Relaxed point defects in Al2NO2Li (Cmc21)

Each is one defect in a periodic cell, named by the atoms that it adds and removes. Nearby atoms may have rearranged, and its site needn't be the most stable one. Unless it was free, the lattice is the bulk crystal's, which may come from another functional.

N in place of one Al atom (Al23Li12N13O24, charge -2), loosely relaxed in r2SCAN+rVV10:
72
Lattice="1.5224 -8.0641 4.9137 1.5224 -8.0641 -4.9137 9.1347 0 4.9137" pbc="T T T"
O 1.581 -6.167 -3.367
O 3.036 -9.134 -2.988
Li 3.058 -7.174 -2.485
N 1.462 -4.543 -0.79
O 4.608 -10.027 -0.71
O 7.567 -9.952 -0.684
O 3.36 -7.277 -0.664
N 4.593 -4.529 -0.651
N 3.022 -12.466 -0.617
O 6.186 -7.05 -0.469
Al 3.102 -14.371 -0.346
Al 4.553 -11.665 -0.069
Li 3.063 -8.926 -0.051
Al 3.021 -3.706 -0.1
Li 9.116 -8.969 0.006
Li 6.04 -8.917 -0.041
Al 4.599 -6.33 -0.038
Al 7.654 -6.247 0.043
O 6.18 -14.193 1.763
N 4.571 -11.645 1.812
N 7.598 -11.594 1.818
N 10.632 -11.611 1.835
O 4.613 -6.171 1.757
O 7.625 -6.111 1.814
N 2.99 -3.652 1.768
N 6.045 -3.545 1.805
O 3.043 -9.125 1.988
O 6.069 -9.072 2.008
O 9.124 -9.048 2.013
O 4.526 -1.034 1.951
Al 3.018 -12.629 2.241
Li 9.27 -7.094 2.334
Al 6.089 -12.562 2.4
Al 9.123 -12.533 2.413
Li 3.103 -7.232 2.368
Li 6.125 -7.156 2.443
Al 1.463 -4.623 2.374
Al 4.535 -4.521 2.374
Al 7.581 -4.443 2.389
Al 3.008 -1.864 2.436
Li 7.611 -15.247 2.471
Al 4.554 -9.906 2.47
Al 10.655 -9.86 2.466
Al 7.606 -9.844 2.483
Al 6.057 -1.794 2.451
O 1.558 -6.339 2.677
O 4.557 -10.077 4.237
O 10.633 -9.935 4.238
N 7.524 -4.427 4.24
N 9.128 -12.55 4.283
O 7.624 -9.951 4.256
N 4.555 -4.527 4.255
O 9.104 -1.95 4.255
O 6.205 -7.036 4.44
O 9.283 -6.75 4.356
O 10.604 -15.201 4.515
O 3.209 -7.172 4.476
Al 10.651 -11.602 4.841
Al 6.034 -3.546 4.849
Al 7.6 -11.632 4.852
Li 3.048 -9.009 4.897
Li 6.074 -8.956 4.885
Li 9.27 -8.771 4.904
Al 4.643 -6.288 4.921
Al 7.696 -6.139 4.924
Al 9.097 -3.658 4.866
N 9.976 -5.512 5.064
N 10.621 -11.607 6.706
O 7.623 -6.129 6.702
O 9.111 -9.076 6.888
Al 10.641 -9.872 7.396
Li 9.103 -7.204 7.42

N in place of one Al atom (Al23Li12N13O24, charge -4), loosely relaxed in r2SCAN+rVV10:
72
Lattice="1.5224 -8.0641 4.9137 1.5224 -8.0641 -4.9137 9.1347 0 4.9137" pbc="T T T"
O 1.532 -6.148 -3.359
O 3.043 -9.103 -2.974
Li 3.004 -7.141 -2.456
N 1.571 -4.368 -0.814
N 3.038 -12.464 -0.666
O 4.61 -9.991 -0.692
O 7.572 -9.983 -0.678
O 3.379 -7.307 -0.66
N 4.594 -4.529 -0.635
O 6.169 -7.048 -0.497
Al 3.071 -14.34 -0.358
Al 4.542 -11.647 -0.09
Al 3.063 -3.611 -0.087
Li 9.134 -8.994 -0.025
Li 3.031 -8.921 -0.018
Li 6.065 -8.913 -0.03
Al 4.583 -6.326 -0.031
Al 7.64 -6.251 0.016
N 1.015 -5.274 0.338
O 6.117 -14.163 1.805
N 4.582 -11.604 1.793
N 7.588 -11.593 1.818
O 4.609 -6.163 1.766
O 7.587 -6.078 1.76
N 3.04 -3.581 1.777
N 6.062 -3.557 1.817
N 10.584 -11.54 1.909
O 9.141 -9.099 1.886
O 3.059 -9.116 2.016
O 6.104 -9.043 2.004
O 4.555 -1.01 1.977
Al 1.451 -4.681 2.134
Al 3.032 -12.61 2.273
Li 9.165 -7.17 2.34
Li 7.618 -15.209 2.417
Al 6.079 -12.526 2.416
Al 9.125 -12.523 2.397
Li 3.107 -7.221 2.422
Al 4.537 -4.508 2.386
Al 7.612 -4.446 2.398
Al 4.591 -9.876 2.477
Al 7.648 -9.813 2.499
Al 10.648 -9.822 2.483
Al 3.018 -1.828 2.454
Al 6.065 -1.811 2.466
Li 6.205 -7.134 2.571
O 1.55 -6.362 2.696
O 8.622 -7.485 4.043
O 4.653 -9.974 4.245
N 7.582 -4.456 4.243
N 9.134 -12.57 4.268
O 7.613 -10.051 4.251
O 10.638 -9.925 4.257
N 4.551 -4.502 4.263
O 9.124 -1.952 4.267
O 10.585 -15.214 4.505
O 3.171 -7.146 4.506
O 6.104 -6.964 4.514
Al 10.67 -11.616 4.795
Al 7.615 -11.686 4.865
Li 3.066 -8.995 4.902
Li 6.19 -8.857 4.872
Li 9.148 -8.93 4.907
Al 7.846 -6.235 4.884
Al 9.161 -3.683 4.933
Al 6.077 -3.587 4.854
Al 4.593 -6.248 4.961
N 10.633 -11.606 6.675
O 7.657 -6.123 6.694
O 9.123 -9.111 6.929
Al 10.664 -9.897 7.413
Li 9.119 -7.217 7.373

N in place of one Al atom (Al23Li12N13O24, charge -6), loosely relaxed in r2SCAN+rVV10:
72
Lattice="1.5224 -8.0641 4.9137 1.5224 -8.0641 -4.9137 9.1347 0 4.9137" pbc="T T T"
O 1.426 -6.401 -3.192
O 2.841 -8.985 -3.002
Li 2.915 -7.099 -2.507
O 4.383 -9.761 -1.122
N 3.012 -12.615 -0.776
Al 4.629 -11.591 -0.797
O 2.985 -7.087 -0.516
O 6.085 -7.134 -0.501
N 4.614 -4.588 -0.465
Li 5.969 -9.18 -0.285
Li 3.011 -8.978 -0.183
Al 2.975 -3.56 -0.201
Al 4.539 -6.342 -0.051
Al 3.023 -14.308 0.032
Li 9.142 -8.986 0.003
Al 7.241 -11.589 0.078
Al 1.488 -6.34 0.099
Al 7.582 -6.312 0.055
N 1.444 -4.57 0.103
N 5.48 -11.063 0.714
O 4.543 -6.333 1.71
O 5.989 -14.09 1.769
O 3.083 -9.095 1.82
O 7.52 -6.165 1.831
N 6.109 -3.573 1.801
N 10.533 -11.561 1.893
O 1.507 -6.41 1.904
N 7.602 -11.652 1.974
Al 4.635 -10.041 1.969
O 9.027 -9.068 2.026
Al 3.006 -1.734 2.018
O 4.717 -0.929 2.005
Al 1.467 -4.569 2.117
N 3.092 -3.643 2.057
Al 4.628 -4.618 2.208
Al 5.782 -12.317 2.328
O 6.069 -8.946 2.287
Li 7.579 -15.192 2.409
Al 7.636 -4.465 2.449
Al 9.099 -12.543 2.466
Al 7.536 -9.89 2.546
Al 10.574 -9.838 2.499
Li 3.071 -7.28 2.467
Li 9.111 -7.142 2.452
Al 6.157 -1.839 2.46
Li 6.035 -7.141 2.57
N 4.339 -11.438 2.962
N 4.683 -4.758 4.007
O 6.155 -1.935 4.222
O 9.161 -1.936 4.224
N 9.147 -12.646 4.31
O 7.652 -10.017 4.32
O 10.604 -9.996 4.263
N 7.545 -4.488 4.334
O 10.597 -15.168 4.436
O 3.027 -7.106 4.413
O 9.081 -7.105 4.489
O 6.099 -7.097 4.581
Al 7.633 -11.708 4.866
Al 10.705 -11.706 4.894
Li 6.138 -8.973 4.872
Li 2.967 -8.944 4.929
Al 4.526 -6.286 4.919
Al 9.075 -3.588 4.911
Li 9.136 -9.009 4.982
Al 7.591 -6.22 4.964
O 4.564 -9.853 5.131
N 10.521 -11.597 6.675
O 7.629 -6.142 6.74
O 9.203 -9.077 6.933
Al 10.769 -9.974 7.345
Li 9.102 -7.242 7.429

N in place of one Al atom (Al23Li12N13O24, charge +1, atomic moments summing to 0.7 μB), loosely relaxed in r2SCAN+rVV10:
72
Lattice="1.5224 -8.0641 4.9137 1.5224 -8.0641 -4.9137 9.1347 0 4.9137" pbc="T T T"
O 1.517 -6.404 -3.102
O 3.062 -9.116 -2.898
Li 3.052 -7.208 -2.517
N 1.523 -4.324 -0.974
N 3.045 -12.655 -0.679
O 4.556 -10.034 -0.626
O 3.08 -7.043 -0.552
N 4.565 -4.502 -0.621
O 6.092 -7.06 -0.479
Al 1.523 -6.243 -0.296
Al 4.493 -11.707 -0.059
Li 3.045 -8.933 -0.05
Al 3.095 -3.518 -0.07
Li 6.095 -8.97 -0.036
Li 9.117 -8.935 0.018
Al 4.576 -6.272 0.016
Al 7.632 -6.288 -0.02
Al 3.042 -14.405 0.088
O 1.523 -6.033 1.494
O 6.068 -14.236 1.761
N 7.526 -11.655 1.842
O 7.638 -6.169 1.758
O 4.584 -6.147 1.789
N 3.058 -3.562 1.793
N 6.178 -3.579 1.843
N 4.284 -11.649 1.95
O 6.061 -9.116 1.959
O 9.106 -9.137 2.002
O 3.041 -8.993 1.956
O 4.585 -1.036 2.018
Li 7.607 -15.249 2.439
Al 6.02 -12.622 2.44
Al 9.116 -12.553 2.397
Li 6.107 -7.176 2.426
Li 9.124 -7.22 2.396
Li 2.999 -7.083 2.369
Al 7.685 -4.555 2.437
Al 1.523 -4.497 2.352
Al 4.596 -4.486 2.403
N 3.044 -12.099 2.531
Al 7.58 -9.894 2.486
Al 10.655 -9.867 2.484
Al 4.524 -9.757 2.506
Al 3.058 -1.818 2.501
Al 6.121 -1.811 2.485
N 9.17 -12.563 4.297
O 7.592 -9.994 4.261
O 10.674 -10.026 4.274
O 4.564 -9.924 4.256
N 4.535 -4.5 4.301
N 7.617 -4.505 4.291
O 6.109 -1.93 4.258
O 9.137 -1.863 4.25
O 10.655 -15.141 4.365
O 3.047 -7.069 4.372
O 6.09 -7.059 4.428
O 9.105 -7.054 4.367
Al 10.733 -11.699 4.844
Al 9.086 -3.518 4.841
Al 7.64 -11.655 4.874
Li 9.137 -8.96 4.861
Li 6.108 -8.938 4.937
Al 4.552 -6.288 4.898
Al 7.609 -6.274 4.927
Al 6.066 -3.592 4.873
Li 3.041 -8.916 4.96
O 7.606 -6.153 6.701
N 9.132 -3.558 6.703
N 10.936 -11.648 6.857
O 9.164 -9.107 6.857
Li 9.175 -7.136 7.27
Al 10.693 -9.762 7.415

N in place of one Al atom (Al23Li12N13O24, charge -3, atomic moments summing to 0.7 μB), loosely relaxed in r2SCAN+rVV10:
72
Lattice="1.5224 -8.0641 4.9137 1.5224 -8.0641 -4.9137 9.1347 0 4.9137" pbc="T T T"
O 1.524 -6.144 -3.349
O 3.044 -9.111 -2.967
Li 2.992 -7.15 -2.459
N 1.615 -4.369 -0.764
N 3.048 -12.461 -0.66
O 4.61 -9.983 -0.675
O 3.319 -7.252 -0.643
N 4.611 -4.52 -0.636
O 6.153 -7.052 -0.485
Al 3.057 -14.348 -0.367
Al 4.553 -11.641 -0.075
Al 3.128 -3.568 -0.063
Li 9.134 -8.98 -0.019
Li 3.017 -8.899 -0.033
Li 6.076 -8.92 -0.027
Al 4.574 -6.318 -0.03
Al 7.636 -6.265 0.02
N 1.141 -5.151 0.329
O 6.117 -14.18 1.794
N 4.58 -11.617 1.812
N 7.6 -11.614 1.811
O 4.593 -6.155 1.765
O 7.584 -6.106 1.771
N 3.065 -3.56 1.796
N 6.077 -3.559 1.812
N 10.614 -11.585 1.856
O 9.142 -9.109 1.915
O 3.058 -9.114 2
O 6.106 -9.061 1.989
O 4.564 -1.004 1.981
Al 1.509 -4.636 2.228
Al 3.033 -12.61 2.272
Li 7.605 -15.217 2.447
Al 6.088 -12.542 2.414
Al 9.133 -12.547 2.394
Li 3.098 -7.223 2.413
Li 9.178 -7.171 2.403
Al 4.555 -4.504 2.393
Al 7.609 -4.467 2.391
Al 4.587 -9.873 2.466
Al 10.655 -9.85 2.474
Al 7.639 -9.845 2.48
Li 6.138 -7.149 2.497
Al 3.031 -1.808 2.473
Al 6.075 -1.811 2.464
O 1.54 -6.344 2.658
O 4.638 -9.962 4.238
O 7.615 -10.033 4.241
O 10.638 -9.953 4.243
O 8.762 -7.365 4.169
N 7.577 -4.492 4.246
O 9.127 -1.956 4.245
O 6.064 -1.927 4.235
N 9.151 -12.578 4.266
N 4.553 -4.51 4.269
O 10.584 -15.214 4.488
O 3.14 -7.154 4.495
O 6.055 -7.016 4.458
Al 10.674 -11.627 4.815
Al 7.637 -11.676 4.857
Li 3.061 -8.988 4.908
Li 6.158 -8.893 4.881
Li 9.15 -8.929 4.895
Al 7.679 -6.286 4.875
Al 6.072 -3.591 4.851
Al 9.095 -3.641 4.892
Al 4.562 -6.264 4.951
N 10.64 -11.617 6.696
O 7.617 -6.135 6.674
O 9.126 -9.11 6.913
Li 9.108 -7.214 7.317
Al 10.662 -9.884 7.387

N in place of one Al atom (Al23Li12N13O24, charge -5, atomic moments summing to 0.7 μB), loosely relaxed in r2SCAN+rVV10:
72
Lattice="1.5224 -8.0641 4.9137 1.5224 -8.0641 -4.9137 9.1347 0 4.9137" pbc="T T T"
O 1.446 -6.421 -3.184
O 2.888 -9.01 -2.981
Li 2.937 -7.122 -2.507
O 4.459 -9.829 -1.093
N 2.999 -12.627 -0.788
Al 4.593 -11.622 -0.732
O 3.007 -7.086 -0.516
O 6.09 -7.13 -0.49
N 4.628 -4.582 -0.527
Li 5.972 -9.116 -0.213
Li 3.039 -8.99 -0.199
Al 3.018 -3.572 -0.181
Al 3.019 -14.315 0.039
Li 9.121 -8.981 0.001
Al 1.491 -6.323 0.044
Al 4.552 -6.333 -0.044
N 1.46 -4.543 -0.004
Al 7.302 -11.627 0.092
Al 7.59 -6.302 0.052
N 5.358 -11.148 0.866
O 4.555 -6.301 1.718
O 6.014 -14.123 1.776
O 7.529 -6.159 1.828
N 6.095 -3.573 1.806
N 10.548 -11.569 1.869
O 3.06 -9.074 1.865
O 1.497 -6.377 1.85
N 7.612 -11.65 1.968
Al 4.59 -9.983 2.049
O 9.043 -9.076 2.016
N 3.089 -3.658 1.994
Al 3.025 -1.757 2.009
O 4.697 -0.931 1.985
Al 1.466 -4.566 2.109
Al 4.623 -4.602 2.246
O 6.069 -8.96 2.256
Li 7.589 -15.201 2.418
Al 5.85 -12.4 2.398
Li 9.115 -7.145 2.445
Al 7.637 -4.461 2.44
Al 9.115 -12.549 2.463
Al 7.554 -9.886 2.543
Al 10.592 -9.845 2.49
Li 3.051 -7.243 2.457
Al 6.122 -1.839 2.481
Li 6.051 -7.144 2.552
N 4.294 -11.522 2.883
N 4.648 -4.705 4.05
O 9.142 -1.92 4.227
N 9.152 -12.635 4.309
O 7.644 -10.011 4.312
O 10.618 -9.994 4.257
N 7.531 -4.477 4.332
O 6.082 -1.947 4.258
O 10.599 -15.165 4.432
O 3.03 -7.093 4.403
O 6.09 -7.077 4.546
O 9.078 -7.095 4.468
Al 7.646 -11.699 4.87
Al 10.706 -11.7 4.897
Li 2.961 -8.933 4.934
Li 6.152 -8.949 4.895
Al 4.523 -6.281 4.921
Al 9.076 -3.579 4.889
Li 9.136 -9 4.979
Al 7.591 -6.221 4.955
O 4.572 -9.867 5.064
N 10.517 -11.575 6.678
O 7.622 -6.143 6.73
O 9.159 -9.067 6.951
Al 10.718 -9.945 7.349
Li 9.1 -7.222 7.416

Li in place of one O atom (Al24Li13N12O23, charge -1), loosely relaxed in r2SCAN+rVV10:
72
Lattice="1.5224 -8.0641 4.9137 1.5224 -8.0641 -4.9137 9.1347 0 4.9137" pbc="T T T"
O 1.471 -6.13 -3.087
O 3.058 -9.087 -2.784
Li 3.052 -7.145 -2.596
N 1.532 -4.471 -0.662
N 4.569 -4.456 -0.659
N 3.021 -12.609 -0.613
O 4.602 -10.034 -0.63
O 7.639 -9.984 -0.644
O 6.049 -7.062 -0.515
O 3.052 -7.063 -0.421
Al 4.579 -11.729 -0.054
Li 3.062 -9.023 -0.107
Al 1.51 -6.215 -0.094
Al 4.588 -6.207 -0.09
Al 2.97 -14.516 -0.009
Li 6.114 -8.954 -0.005
Li 9.183 -8.906 -0.005
Al 3.045 -3.585 -0.041
Al 7.496 -6.213 0.063
Li 1.542 -0.902 0.26
Li 3.043 -7.156 1.574
O 1.517 -6.107 1.679
O 4.575 -6.113 1.686
O 6.156 -14.193 1.84
N 4.569 -11.608 1.815
N 7.629 -11.595 1.833
N 10.674 -11.602 1.85
O 7.525 -6.103 1.833
N 3.05 -3.567 1.839
N 6.08 -3.533 1.846
O 6.094 -9.058 1.983
O 9.139 -9.063 2.02
O 3.054 -9.022 1.996
O 4.57 -1.007 2.025
Li 7.676 -15.224 2.412
Al 3.038 -12.523 2.377
Al 6.102 -12.521 2.377
Al 9.143 -12.521 2.435
Li 9.078 -7.151 2.402
Al 1.525 -4.502 2.431
Al 4.575 -4.504 2.428
Al 7.608 -4.449 2.436
Al 4.584 -9.855 2.482
Al 10.642 -9.861 2.522
Al 7.611 -9.841 2.483
Li 6.03 -7.16 2.547
Al 3.074 -1.824 2.519
Al 6.094 -1.782 2.501
Li 3.058 -7.756 3.528
N 9.095 -12.529 4.307
O 4.543 -10.008 4.251
O 10.629 -9.985 4.291
O 7.587 -9.943 4.259
N 4.602 -4.56 4.297
N 7.65 -4.473 4.307
O 9.184 -1.925 4.264
O 9.179 -7.059 4.392
O 10.432 -15.118 4.512
O 6.318 -7.058 4.505
Al 10.652 -11.664 4.881
Al 7.593 -11.595 4.884
Li 6.036 -8.898 4.906
Li 9.109 -8.929 4.916
Al 4.651 -6.456 4.923
Al 6.098 -3.593 4.874
Al 9.16 -3.565 4.886
Al 7.731 -6.219 4.973
N 10.648 -11.586 6.75
O 7.704 -6.111 6.745
O 9.128 -9.052 6.911
Al 10.648 -9.83 7.412
Li 9.205 -7.157 7.466

Li in place of one O atom (Al24Li13N12O23, charge -3), loosely relaxed in r2SCAN+rVV10:
72
Lattice="1.5224 -8.0641 4.9137 1.5224 -8.0641 -4.9137 9.1347 0 4.9137" pbc="T T T"
O 3.313 -9.1 -2.935
Li 3.026 -7.239 -2.465
Al 1.469 -4.683 -2.539
N 3.071 -12.542 -0.807
N 4.589 -4.484 -0.66
O 4.669 -10.01 -0.635
N 1.525 -4.372 -0.592
O 6.125 -7.034 -0.476
O 3.174 -7.07 -0.4
Al 1.462 -6.315 -0.362
Al 3.113 -14.373 -0.106
Al 4.547 -11.69 -0.064
Li 3.07 -8.948 -0.102
Al 7.665 -6.233 -0.058
Al 3.052 -3.541 -0.072
Li 6.125 -8.93 0.006
Li 9.217 -8.837 0.007
Al 4.617 -6.224 0.013
O 1.511 -6.069 1.572
O 6.081 -14.234 1.736
N 4.542 -11.65 1.811
N 7.555 -11.621 1.814
N 10.624 -11.443 1.804
O 7.63 -6.195 1.756
O 4.648 -6.106 1.773
N 3.143 -3.552 1.792
N 6.14 -3.563 1.844
O 3.033 -9.073 1.895
Li 9.893 -6.982 1.915
O 5.985 -9.056 1.985
O 8.824 -9 2.003
O 4.677 -0.992 2.004
Li 3.006 -7.117 2.185
Al 1.511 -4.418 2.234
Al 6.05 -12.578 2.378
Al 9.152 -12.394 2.427
Al 10.663 -9.404 2.425
Li 6.004 -7.173 2.408
Al 4.607 -4.476 2.413
Al 7.695 -4.511 2.392
Li 7.592 -15.224 2.48
Al 4.488 -9.896 2.45
Al 7.454 -9.916 2.486
Al 3.187 -1.845 2.505
Al 6.174 -1.796 2.483
Li 8.355 -7.488 3.029
O 3.155 -7.015 4.123
O 10.614 -15.068 4.202
O 10.666 -9.954 4.216
O 4.574 -9.94 4.218
O 9.119 -1.875 4.159
N 9.139 -12.512 4.289
O 7.539 -9.981 4.268
N 4.598 -4.487 4.278
N 7.617 -4.472 4.284
O 6.129 -1.887 4.25
O 6.102 -7.024 4.425
Al 10.719 -11.628 4.794
O 8.911 -7.131 4.76
Al 7.62 -11.637 4.885
Li 9.159 -8.999 4.916
Li 6.061 -8.926 4.934
Li 2.969 -8.843 4.949
Al 4.544 -6.261 4.865
Al 6.097 -3.543 4.859
Al 9.15 -3.491 4.863
Al 7.524 -6.159 5.069
N 10.666 -11.604 6.677
O 7.499 -6.012 6.806
O 9.164 -9.073 6.855
Li 9.153 -7.102 7.114
Al 10.675 -9.871 7.317

Li in place of one O atom (Al24Li13N12O23, charge -2, atomic moments summing to 0.4 μB), loosely relaxed in r2SCAN+rVV10:
72
Lattice="1.5224 -8.0641 4.9137 1.5224 -8.0641 -4.9137 9.1347 0 4.9137" pbc="T T T"
O 3.197 -9.087 -2.943
Li 3.036 -7.197 -2.451
Al 1.494 -4.703 -2.525
N 3.065 -12.519 -0.815
O 4.631 -9.983 -0.654
O 7.635 -9.946 -0.661
N 4.589 -4.477 -0.666
N 1.527 -4.359 -0.584
O 6.117 -7.029 -0.47
O 3.154 -7.077 -0.407
Al 1.468 -6.28 -0.332
Al 3.109 -14.317 -0.129
Al 4.545 -11.667 -0.073
Li 3.065 -8.943 -0.06
Li 9.179 -8.858 -0.054
Al 7.661 -6.237 -0.051
Al 3.06 -3.527 -0.08
Li 6.104 -8.925 -0.012
Al 4.603 -6.22 0.01
O 1.51 -6.071 1.581
O 6.085 -14.23 1.735
N 4.548 -11.645 1.805
N 7.578 -11.617 1.803
N 10.618 -11.461 1.809
O 7.65 -6.204 1.763
O 4.624 -6.092 1.771
N 6.133 -3.554 1.834
N 3.121 -3.522 1.784
O 3.044 -9.078 1.918
Li 9.849 -7.037 1.893
O 6.04 -9.053 1.976
O 8.953 -8.994 2.009
O 4.64 -0.98 1.996
Li 3.003 -7.121 2.207
Al 1.519 -4.422 2.23
Al 6.06 -12.567 2.371
Al 9.147 -12.427 2.432
Al 4.523 -9.888 2.444
Li 5.989 -7.16 2.399
Al 4.591 -4.453 2.403
Al 7.679 -4.51 2.391
Li 7.596 -15.217 2.482
Al 7.519 -9.908 2.459
Al 10.661 -9.615 2.458
Al 3.131 -1.811 2.486
Al 6.145 -1.79 2.48
Li 8.305 -7.505 3.045
O 10.627 -15.074 4.226
O 7.581 -9.966 4.241
O 10.661 -9.959 4.236
O 4.593 -9.923 4.215
O 3.137 -7.019 4.158
O 9.121 -1.859 4.194
N 9.145 -12.518 4.293
N 4.588 -4.477 4.27
N 7.62 -4.473 4.282
O 6.106 -7.018 4.414
O 8.935 -7.134 4.737
Al 10.717 -11.641 4.825
Al 6.094 -3.549 4.846
Al 7.623 -11.628 4.873
Li 3.013 -8.862 4.891
Li 6.086 -8.919 4.915
Al 4.547 -6.252 4.862
Al 9.144 -3.496 4.856
Li 9.161 -8.999 4.954
Al 7.536 -6.166 5.063
N 10.679 -11.626 6.703
O 7.516 -6.036 6.803
O 9.163 -9.087 6.877
Li 9.162 -7.117 7.133
Al 10.683 -9.88 7.342

Li in place of one N atom (Al24Li13N11O24, charge +2), loosely relaxed in r2SCAN+rVV10:
72
Lattice="1.5224 -8.0641 4.9137 1.5224 -8.0641 -4.9137 9.1347 0 4.9137" pbc="T T T"
O 1.449 -6.109 -3.08
O 3.041 -9.046 -2.925
Li 3.036 -7.163 -2.449
O 4.583 -9.953 -0.676
N 3.058 -12.531 -0.598
N 4.549 -4.499 -0.636
O 3.045 -7.032 -0.455
O 6.09 -7.041 -0.466
Al 4.606 -11.605 -0.061
Li 9.15 -9.054 -0.121
Al 3.077 -14.279 0.003
Li 3.066 -8.959 -0.023
Li 6.108 -8.943 -0.017
Al 4.579 -6.254 0.03
Al 7.582 -6.215 -0.02
Al 3.093 -3.527 -0.035
Al 1.559 -6.362 0.156
Li 9.125 -7.412 1.551
O 6.06 -14.203 1.803
N 4.607 -11.577 1.827
N 7.625 -11.629 1.815
O 4.586 -6.134 1.799
O 7.667 -6.112 1.785
N 3.035 -3.541 1.818
N 6.058 -3.519 1.804
O 9.146 -9.144 1.921
O 1.552 -6.134 1.88
O 3.055 -9.04 1.973
O 6.11 -9.036 1.979
O 4.563 -0.976 1.978
Al 3.095 -12.456 2.308
Al 6.109 -12.543 2.402
Al 9.138 -12.523 2.426
Al 1.537 -4.451 2.443
Al 4.563 -4.472 2.408
Al 7.552 -4.406 2.362
Li 7.57 -15.232 2.472
Al 7.61 -9.866 2.453
Al 10.673 -9.862 2.466
Al 4.587 -9.807 2.461
Li 3.1 -7.169 2.496
Li 6.112 -7.153 2.469
Al 3.046 -1.761 2.466
Al 6.075 -1.767 2.464
Li 9.072 -6.078 3.055
O 4.548 -9.964 4.236
O 7.606 -9.955 4.228
O 10.658 -9.957 4.242
O 6.102 -1.936 4.233
O 9.188 -1.941 4.238
N 9.136 -12.529 4.296
N 7.66 -4.564 4.251
N 4.579 -4.506 4.279
O 6.088 -7.058 4.479
O 3.041 -7.047 4.471
O 10.665 -15.126 4.557
O 9.14 -7.029 4.581
Al 7.597 -11.608 4.848
Al 10.659 -11.607 4.869
Li 9.127 -8.965 4.901
Li 3.052 -8.937 4.923
Li 6.091 -8.942 4.903
Al 4.566 -6.26 4.944
Al 6.104 -3.592 4.856
Al 9.126 -3.576 4.87
Al 7.567 -6.286 5.048
N 9.157 -3.573 6.73
N 10.656 -11.599 6.76
O 7.603 -6.146 6.799
O 9.141 -9.047 6.93
Al 10.676 -9.825 7.381
Li 9.129 -7.174 7.411

Li in place of one N atom (Al24Li13N11O24, charge +4), loosely relaxed in r2SCAN+rVV10:
72
Lattice="1.5224 -8.0641 4.9137 1.5224 -8.0641 -4.9137 9.1347 0 4.9137" pbc="T T T"
O 1.521 -6.134 -3.13
O 3.063 -9.046 -2.912
Li 3.14 -7.183 -2.73
Li 1.513 -6.287 -1.287
O 4.661 -9.927 -0.712
N 4.499 -4.5 -0.653
N 3.046 -12.507 -0.469
O 6.016 -7.009 -0.482
O 2.878 -7.074 -0.28
Li 3.177 -9.006 -0.173
Al 3.046 -14.398 -0.08
Al 4.689 -11.565 -0.122
Li 6.152 -8.885 -0.048
Li 9.09 -8.893 0.013
Al 4.474 -6.271 0.043
Al 7.529 -6.228 0.036
Al 3.334 -3.321 0.047
Al 1.493 -7.399 0.851
Al 3.051 -12.454 1.615
O 6.106 -14.155 1.791
N 7.61 -11.591 1.773
N 4.588 -11.52 1.77
O 4.572 -6.119 1.802
O 7.59 -6.096 1.8
N 3.023 -3.546 1.825
N 6.115 -3.5 1.79
N 10.687 -11.609 1.879
O 6.071 -9.004 1.943
O 2.947 -8.9 1.875
O 4.592 -0.977 1.901
O 9.129 -9.085 1.983
Li 9.035 -7.203 2.168
O 1.516 -6.264 2.191
Li 7.592 -15.189 2.445
Al 6.078 -12.499 2.377
Al 9.091 -12.543 2.403
Al 4.533 -9.756 2.384
Al 7.564 -9.846 2.423
Al 4.616 -4.464 2.383
Al 7.625 -4.447 2.395
Al 3.085 -1.734 2.449
Al 6.134 -1.723 2.385
Al 10.673 -9.795 2.494
Li 6.107 -7.119 2.45
Al 1.532 -4.502 2.476
Li 3.248 -7.107 2.672
O 7.501 -10.004 4.201
O 4.475 -9.909 4.17
N 4.604 -4.489 4.237
O 6.187 -1.887 4.162
O 9.167 -1.839 4.247
N 9.11 -12.549 4.256
O 10.639 -9.866 4.267
N 7.683 -4.487 4.275
O 6.164 -6.998 4.434
O 3.106 -7.056 4.542
O 10.594 -15.117 4.554
O 9.27 -7.072 4.613
Li 8.963 -9.004 4.703
Al 7.608 -11.652 4.836
Al 10.549 -11.544 4.801
Li 6.092 -8.838 4.833
Al 6.088 -3.549 4.812
Al 4.645 -6.226 4.94
Li 3.055 -8.916 4.952
Al 7.694 -6.255 4.963
Al 8.841 -3.336 5.024
N 10.632 -11.544 6.702
O 7.617 -6.13 6.726
O 9.263 -8.885 6.783
Al 10.673 -9.834 7.389
Li 8.928 -7.113 7.607
